Relaxed structures: GePTe3

Biaxial strain was applied to GePTe3 in the (0001) plane. Positive strain is tensile. Indices refer to the conventional cell of the ordered crystal (R-3). The atoms and the rest of the lattice relaxed, so that the only stress is the imposed one.

GePTe3 (R-3), relaxed in LDA (GPAW):
{"group": "R-3", "cell": {"a": 6.824, "c": 19.828}, "sites": [["Ge", "6c", 0, 0, 0.0595], ["P", "6c", 0, 0, 0.332], ["Te", "18f", 0.0098, 0.6361, 0.9102]]}

GePTe3 (R-3), relaxed in vdW-DF3-opt2 (Quantum ESPRESSO):
{"group": "R-3", "cell": {"a": 6.957, "c": 20.459}, "sites": [["Ge", "6c", 0, 0, 0.0584], ["P", "6c", 0, 0, 0.3293], ["Te", "18f", 0.0091, 0.3716, 0.9106]]}

GePTe3 (R-3), -3% biaxial strain in the (0001) plane, relaxed in rVV10 (our DFT code):
{"group": "R-3", "cell": {"a": 6.874, "c": 22.343}, "sites": [["Ge", "6c", 0, 0, 0.0549], ["P", "6c", 0, 0, 0.3074], ["Te", "18f", 0.0028, 0.3668, 0.9087]]}

GePTe3 (R-3), -3% biaxial strain in the (0001) plane, relaxed in vdW-DF3-opt2 (Quantum ESPRESSO):
{"group": "R-3", "cell": {"a": 6.749, "c": 21.013}, "sites": [["Ge", "6c", 0, 0, 0.057], ["P", "6c", 0, 0, 0.33], ["Te", "18f", 0.0062, 0.3767, 0.9103]]}

GePTe3 (R-3), -3% biaxial strain in the (0001) plane, relaxed in r2SCAN+D3(BJ) (our DFT code) (doubtful: it relaxed to a cell whose proportions differ from the given one's by over 8%):
{"group": "R-3", "cell": {"a": 6.717, "c": 24.181}, "sites": [["Ge", "6c", 0, 0, 0.0501], ["P", "6c", 0, 0, 0.2993], ["Te", "18f", 0.008, 0.3594, 0.9099]]}

GePTe3 (R-3), -3% biaxial strain in the (0001) plane, relaxed in LDA (CP2K):
{"group": "R-3", "cell": {"a": 6.661, "c": 20.826}, "sites": [["Ge", "6c", 0, 0, 0.0562], ["P", "6c", 0, 0, 0.3322], ["Te", "18f", 0.0054, 0.3742, 0.9112]]}

GePTe3 (R-3), -1.5% biaxial strain in the (0001) plane, relaxed in rVV10 (our DFT code):
{"group": "R-3", "cell": {"a": 6.98, "c": 21.762}, "sites": [["Ge", "6c", 0, 0, 0.0563], ["P", "6c", 0, 0, 0.3101], ["Te", "18f", 0.005, 0.6383, 0.909]]}

GePTe3 (R-3), -1.5% biaxial strain in the (0001) plane, relaxed in vdW-DF3-opt2 (Quantum ESPRESSO):
{"group": "R-3", "cell": {"a": 6.853, "c": 20.748}, "sites": [["Ge", "6c", 0, 0, 0.0576], ["P", "6c", 0, 0, 0.33], ["Te", "18f", 0.0082, 0.3738, 0.9106]]}

GePTe3 (R-3), -1.5% biaxial strain in the (0001) plane, relaxed in r2SCAN+D3(BJ) (our DFT code) (doubtful: it relaxed to a cell whose proportions differ from the given one's by over 8%):
{"group": "R-3", "cell": {"a": 6.821, "c": 23.686}, "sites": [["Ge", "6c", 0, 0, 0.0509], ["P", "6c", 0, 0, 0.3012], ["Te", "18f", 0.0123, 0.3606, 0.9105]]}

GePTe3 (R-3), -1.5% biaxial strain in the (0001) plane, relaxed in LDA (CP2K):
{"group": "R-3", "cell": {"a": 6.764, "c": 20.516}, "sites": [["Ge", "6c", 0, 0, 0.057], ["P", "6c", 0, 0, 0.3321], ["Te", "18f", 0.0062, 0.3717, 0.9112]]}

GePTe3 (R-3), +1.5% biaxial strain in the (0001) plane, relaxed in rVV10 (our DFT code):
{"group": "R-3", "cell": {"a": 7.193, "c": 20.956}, "sites": [["Ge", "6c", 0, 0, 0.0585], ["P", "6c", 0, 0, 0.3105], ["Te", "18f", 0.0078, 0.6436, 0.9088]]}

GePTe3 (R-3), +1.5% biaxial strain in the (0001) plane, relaxed in vdW-DF3-opt2 (Quantum ESPRESSO):
{"group": "R-3", "cell": {"a": 7.062, "c": 20.156}, "sites": [["Ge", "6c", 0, 0, 0.0594], ["P", "6c", 0, 0, 0.3282], ["Te", "18f", 0.0098, 0.3695, 0.9105]]}

GePTe3 (R-3), +1.5% biaxial strain in the (0001) plane, relaxed in r2SCAN+D3(BJ) (our DFT code) (doubtful: it relaxed to a cell whose proportions differ from the given one's by over 8%):
{"group": "R-3", "cell": {"a": 7.029, "c": 22.791}, "sites": [["Ge", "6c", 0, 0, 0.0526], ["P", "6c", 0, 0, 0.3054], ["Te", "18f", 0.0078, 0.6962, 0.245]]}

GePTe3 (R-3), +1.5% biaxial strain in the (0001) plane, relaxed in LDA (CP2K):
{"group": "R-3", "cell": {"a": 6.97, "c": 19.898}, "sites": [["Ge", "6c", 0, 0, 0.0588], ["P", "6c", 0, 0, 0.3313], ["Te", "18f", 0.0077, 0.6401, 0.911]]}

GePTe3 (R-3), +3% biaxial strain in the (0001) plane, relaxed in rVV10 (our DFT code) (doubtful):
{"group": "R-3", "cell": {"a": 7.299, "c": 20.641}, "sites": [["Ge", "6c", 0, 0, 0.0594], ["P", "6c", 0, 0, 0.3103], ["Te", "18f", 0.0097, 0.3632, 0.9088]]}

GePTe3 (R-3), +3% biaxial strain in the (0001) plane, relaxed in LDA (GPAW):
{"group": "R-3", "cell": {"a": 7.027, "c": 19.235}, "sites": [["Ge", "6c", 0, 0, 0.0615], ["P", "6c", 0, 0, 0.3304], ["Te", "18f", 0.0109, 0.369, 0.9101]]}

GePTe3 (R-3), +3% biaxial strain in the (0001) plane, relaxed in vdW-DF3-opt2 (Quantum ESPRESSO):
{"group": "R-3", "cell": {"a": 7.166, "c": 19.869}, "sites": [["Ge", "6c", 0, 0, 0.0603], ["P", "6c", 0, 0, 0.3267], ["Te", "18f", 0.0107, 0.3675, 0.9104]]}

GePTe3 (R-3), +3% biaxial strain in the (0001) plane, relaxed in r2SCAN+D3(BJ) (our DFT code) (doubtful: it relaxed to a cell whose proportions differ from the given one's by over 8%):
{"group": "R-3", "cell": {"a": 7.132, "c": 22.744}, "sites": [["Ge", "6c", 0, 0, 0.0527], ["P", "6c", 0, 0, 0.3062], ["Te", "18f", 0.0014, 0.6965, 0.2457]]}

GePTe3 (R-3), +3% biaxial strain in the (0001) plane, other dimensions held, relaxed in rVV10 (our DFT code):
{"group": "R-3", "cell": {"a": 7.299, "c": 21.301}, "sites": [["Ge", "6c", 0, 0, 0.0577], ["P", "6c", 0, 0, 0.3084], ["Te", "18f", 0.0135, 0.3636, 0.9097]]}

GePTe3 (R-3), +3% biaxial strain in the (0001) plane, other dimensions held, relaxed in vdW-DF3-opt2 (Quantum ESPRESSO):
{"group": "R-3", "cell": {"a": 7.166, "c": 20.457}, "sites": [["Ge", "6c", 0, 0, 0.0587], ["P", "6c", 0, 0, 0.3249], ["Te", "18f", 0.0129, 0.3681, 0.912]]}

GePTe3 (R-3), +3% biaxial strain in the (0001) plane, other dimensions held, relaxed in r2SCAN+D3(BJ) (our DFT code) (doubtful: it relaxed to a cell whose proportions differ from the given one's by over 8%):
{"group": "R-3", "cell": {"a": 7.132, "c": 23.189}, "sites": [["Ge", "6c", 0, 0, 0.0518], ["P", "6c", 0, 0, 0.3052], ["Te", "18f", 0.0012, 0.3041, 0.754]]}

GePTe3 (R-3), +3% biaxial strain in the (0001) plane, other dimensions held, relaxed in LDA (CP2K):
{"group": "R-3", "cell": {"a": 7.073, "c": 20.219}, "sites": [["Ge", "6c", 0, 0, 0.0581], ["P", "6c", 0, 0, 0.33], ["Te", "18f", 0.0088, 0.6431, 0.9131]]}
